Relaxed surfaces of Ru2B (P-6m2)

Miller indices refer to the conventional cell with roughly a = 2.8 Å, c = 9.9 Å. A slab's termination, or an adsorbate's site, needn't be the most stable one. Unless it was free, the lattice is the bulk crystal's, which may come from another functional.

A (0001) slab (4 B and 8 Ru atoms), relaxed in r2SCAN with the first 6 atoms held:
12
Lattice="2.8035 0 0 -1.4017 2.4279 0 0 0 32.1582" pbc="T T F"
B 0 0 11.516
Ru 0 1.619 12.904
Ru 0 0 15.021
Ru 0 1.619 17.137
B 0 0 18.525
Ru 0 1.619 19.985
Ru 0 1.619 7.256
B 0 0 8.557
Ru 0 1.619 10.063
B 0 0 21.445
Ru 0 1.619 22.839
Ru 0 0 24.875

A (10-10) slab (10 B and 20 Ru atoms), relaxed in r2SCAN with the first 12 atoms held:
30
Lattice="2.8035 0 0 0 9.9274 0 0 0 24.9407" pbc="T T F"
Ru 0 2.117 10.447
Ru 0 4.964 10.447
Ru 0 7.811 10.447
Ru 0 0 12.066
B 0 3.504 12.066
B 0 6.423 12.066
Ru 1.402 2.117 12.875
Ru 1.402 4.964 12.875
Ru 1.402 7.811 12.875
Ru 1.402 0 14.494
B 1.402 3.504 14.494
B 1.402 6.423 14.494
B 0 3.501 7.32
B 0 6.426 7.32
Ru 0 0 7.532
Ru 1.402 2.181 7.992
Ru 1.402 4.964 7.95
Ru 1.402 7.746 7.992
Ru 1.402 0 9.629
B 1.402 3.507 9.629
B 1.402 6.42 9.629
Ru 0 2.134 15.316
Ru 0 4.964 15.331
Ru 0 7.793 15.316
Ru 0 0 16.806
B 0 3.533 17.061
B 0 6.394 17.061
Ru 1.402 2.047 17.586
Ru 1.402 7.881 17.586
Ru 1.402 4.964 17.738

A (10-11) slab (10 B and 20 Ru atoms), relaxed in r2SCAN with the first 12 atoms held:
30
Lattice="2.8035 0 0 1.4017 10.22 0 0 0 25.6626" pbc="T T F"
Ru 2.803 4.053 10.701
Ru 1.402 9.066 11.094
Ru 2.803 6.818 11.377
B 2.803 2.251 11.927
Ru 1.402 0.71 12.383
B 2.803 5.086 12.62
Ru 1.402 3.476 13.059
Ru 2.803 8.49 13.453
Ru 1.402 6.241 13.736
B 1.402 1.674 14.285
Ru 2.803 0.133 14.741
B 1.402 4.509 14.978
B 2.803 3.203 7.418
Ru 1.402 1.803 7.768
B 2.803 6.187 8.014
Ru 1.402 4.611 8.255
Ru 2.803 9.575 8.945
Ru 1.402 7.33 8.971
B 1.402 2.828 9.549
Ru 2.803 1.291 10.063
B 1.402 5.645 10.234
Ru 2.803 2.901 15.434
Ru 1.402 7.916 15.77
Ru 2.804 5.659 16.09
B 2.803 1.106 16.752
Ru 2.803 9.793 17.015
B 2.804 3.871 17.467
Ru 1.402 2.321 17.762
Ru 2.806 7.392 17.929
Ru 1.402 5.213 18.296

A (20-21) slab (18 B and 36 Ru atoms), relaxed in r2SCAN with the first 20 atoms held:
54
Lattice="2.8035 0 0 1.4017 20.0027 0 0 0 25.3856" pbc="T T F"
B 1.402 13.038 10.825
Ru 2.803 7.36 10.946
B 1.402 15.935 11.179
Ru 2.803 11.562 11.46
Ru 1.402 19.413 11.604
Ru 2.803 14.388 11.805
B 2.803 2.889 12.03
Ru 2.803 17.214 12.151
B 2.803 5.786 12.384
Ru 1.402 1.413 12.665
Ru 2.803 9.265 12.809
Ru 1.402 4.239 13.01
B 2.803 12.743 13.235
Ru 1.402 7.065 13.356
B 2.803 15.64 13.589
Ru 1.402 11.267 13.87
Ru 2.803 19.119 14.014
Ru 1.402 14.093 14.215
B 1.402 2.594 14.44
Ru 1.402 16.919 14.561
B 2.803 3.27 7.426
B 2.803 6.307 7.69
Ru 1.402 1.923 7.949
Ru 1.402 4.766 8.085
Ru 2.803 9.811 8.311
Ru 1.402 7.557 8.479
B 2.803 13.335 8.542
B 2.803 16.244 8.856
Ru 1.402 11.938 9.025
Ru 1.402 14.719 9.328
Ru 2.803 19.664 9.399
B 1.402 3.175 9.587
Ru 1.402 17.47 9.701
B 1.402 6.07 9.939
Ru 2.803 1.719 10.291
Ru 1.402 9.56 10.378
Ru 2.803 4.538 10.574
B 1.402 5.463 14.805
Ru 2.803 1.13 15.095
Ru 1.402 8.964 15.169
Ru 2.803 3.934 15.449
B 1.402 12.46 15.748
Ru 2.803 6.751 15.763
B 1.402 15.292 16.121
Ru 2.803 10.968 16.194
Ru 1.402 18.836 16.317
Ru 2.803 13.784 16.596
Ru 2.803 16.701 16.816
B 2.803 2.312 16.998
Ru 1.402 0.771 17.335
B 2.803 5.154 17.346
Ru 2.803 8.698 17.378
Ru 1.402 3.654 17.842
Ru 1.402 6.59 18.009

A (20-23) slab (20 B and 40 Ru atoms), relaxed in r2SCAN with the first 20 atoms held:
60
Lattice="2.8035 0 0 1.4017 21.1486 0 0 0 25.9147" pbc="T T F"
Ru 1.402 13.701 10.886
Ru 1.402 0.036 11.045
B 2.803 4.358 11.769
Ru 2.803 18.64 11.836
B 1.402 11.774 11.903
Ru 1.402 16.374 11.867
Ru 1.402 2.709 12.026
Ru 2.803 10.192 12.185
B 1.402 14.514 12.908
B 1.402 0.782 13.043
Ru 1.402 5.382 13.006
Ru 2.803 7.648 12.976
Ru 2.803 12.865 13.166
Ru 1.402 20.349 13.325
B 1.402 3.522 14.048
Ru 2.803 15.538 14.146
Ru 1.402 17.804 14.115
B 2.803 10.938 14.183
Ru 2.803 1.873 14.305
Ru 1.402 9.356 14.464
B 2.803 5.813 7.326
Ru 1.402 4.332 7.514
B 1.402 13.204 7.545
Ru 2.803 11.773 7.727
Ru 1.402 6.996 8.362
B 1.402 2.373 8.471
Ru 2.803 14.52 8.52
B 1.402 16.117 8.462
Ru 2.803 9.181 8.611
Ru 2.803 0.882 8.814
B 1.402 5.151 9.447
Ru 2.803 17.147 9.538
B 2.803 12.599 9.609
Ru 2.803 3.518 9.747
Ru 1.402 19.392 9.752
Ru 1.402 11.014 9.946
B 2.803 15.333 10.598
B 2.803 1.617 10.726
Ru 2.803 6.194 10.69
Ru 1.402 8.467 10.7
Ru 1.402 6.813 15.219
B 2.803 13.658 15.188
Ru 2.803 4.535 15.275
B 1.402 21.106 15.326
Ru 1.402 12.023 15.465
Ru 2.803 19.504 15.604
Ru 1.402 14.692 16.419
Ru 2.803 16.966 16.375
B 2.803 2.565 16.47
Ru 1.402 0.985 16.63
B 1.402 10.091 16.569
Ru 2.803 8.537 16.664
Ru 2.803 6.047 17.306
Ru 1.402 3.82 17.39
B 1.402 12.757 17.598
B 2.803 20.279 17.602
Ru 2.803 11.181 17.712
Ru 1.402 18.755 17.794
Ru 1.402 16.21 18.447
Ru 2.803 14.006 18.559
